Relaxed structures: Ge0.96875Sn0.03125/Ge0.9375Sn0.0625 on Ge(001)

Each layer is strained to the substrate's lattice, and an alloy is one quasirandom cell.

A superlattice of the two layers (93 Ge and 3 Sn atoms), relaxed in r2SCAN:
96
Lattice="7.9903 0 0 0 7.9903 0 0 0 34.3757" pbc="T T T"
Ge 4.014 -0.001 0.684
Ge 4 3.997 0.696
Ge 7.988 4.008 0.715
Ge 7.973 7.979 0.705
Ge 2.003 4.001 2.127
Ge 5.989 4.001 2.136
Ge 2.004 7.986 2.078
Ge 5.988 7.985 2.14
Ge 2 1.971 3.513
Ge 2.004 6.021 3.522
Ge 5.992 1.998 3.557
Ge 5.988 5.993 3.568
Ge 0.021 1.978 4.956
Ge 3.975 1.978 4.959
Ge 0.022 6.013 4.959
Ge 3.975 6.013 4.968
Ge 0.088 3.995 6.332
Ge 3.908 3.993 6.336
Ge 0.002 0.001 6.42
Ge 3.995 0.002 6.424
Ge 1.997 0.001 7.847
Ge 1.997 3.994 7.835
Sn 5.994 3.994 7.848
Ge 5.994 0.001 7.86
Ge 1.997 1.997 9.272
Ge 1.997 5.993 9.271
Ge 5.994 1.911 9.364
Ge 5.993 6.08 9.362
Ge 0.022 1.978 10.736
Ge 3.973 1.978 10.735
Ge 0.022 6.012 10.735
Ge 3.973 6.012 10.735
Ge 0.003 3.995 12.137
Ge 3.993 3.994 12.137
Ge 0.03 0 12.174
Ge 3.965 0 12.175
Ge 1.997 0 13.618
Ge 5.993 0 13.556
Ge 1.997 3.994 13.568
Ge 5.994 3.994 13.56
Ge 1.996 2.008 15.013
Ge 5.993 1.993 14.983
Ge 1.996 5.981 15.009
Ge 5.994 5.996 14.979
Ge 4.005 1.997 16.417
Ge 7.98 1.997 16.421
Ge 4.005 5.992 16.41
Ge 7.98 5.991 16.417
Ge 4.012 3.999 17.827
Ge 7.972 3.996 17.836
Ge 3.998 7.985 17.838
Ge 7.987 7.988 17.846
Ge 2.002 3.999 19.216
Ge 5.987 3.999 19.277
Ge 2.002 7.985 19.264
Ge 5.988 7.985 19.273
Ge 2.009 2.024 20.645
Ge 5.981 1.997 20.69
Ge 1.998 5.965 20.664
Ge 5.989 5.992 20.709
Ge 0.02 2.017 22.059
Ge 3.974 2.016 22.11
Ge 0.018 5.972 22.109
Ge 3.973 5.972 22.115
Ge 0.081 0.026 23.453
Ge 3.905 0 23.494
Ge 0.001 3.966 23.54
Ge 3.993 3.992 23.58
Ge 1.972 0.024 24.974
Sn 6.007 0.019 24.992
Ge 1.977 3.977 24.988
Ge 6.012 3.967 24.998
Ge 1.913 5.998 26.364
Ge 1.994 2.001 26.454
Ge 5.989 2.082 26.548
Ge 6.088 5.897 26.456
Ge 0.02 2.017 27.924
Ge 3.97 2.022 27.937
Ge 0.029 5.974 27.914
Sn 3.976 5.979 27.92
Ge 0.004 0.002 29.334
Ge 3.995 0.09 29.419
Ge 0.032 3.995 29.369
Ge 3.966 3.914 29.458
Ge 1.98 0.021 30.806
Ge 6.014 0.021 30.798
Ge 6.014 3.978 30.793
Ge 1.977 3.976 30.856
Ge 6.022 2.004 32.239
Ge 1.997 6.004 32.229
Ge 5.995 5.99 32.201
Ge 1.971 1.987 32.271
Ge 4.007 1.999 33.644
Ge 4.006 5.993 33.639
Ge 7.981 5.994 33.644
Ge 7.981 1.998 33.696
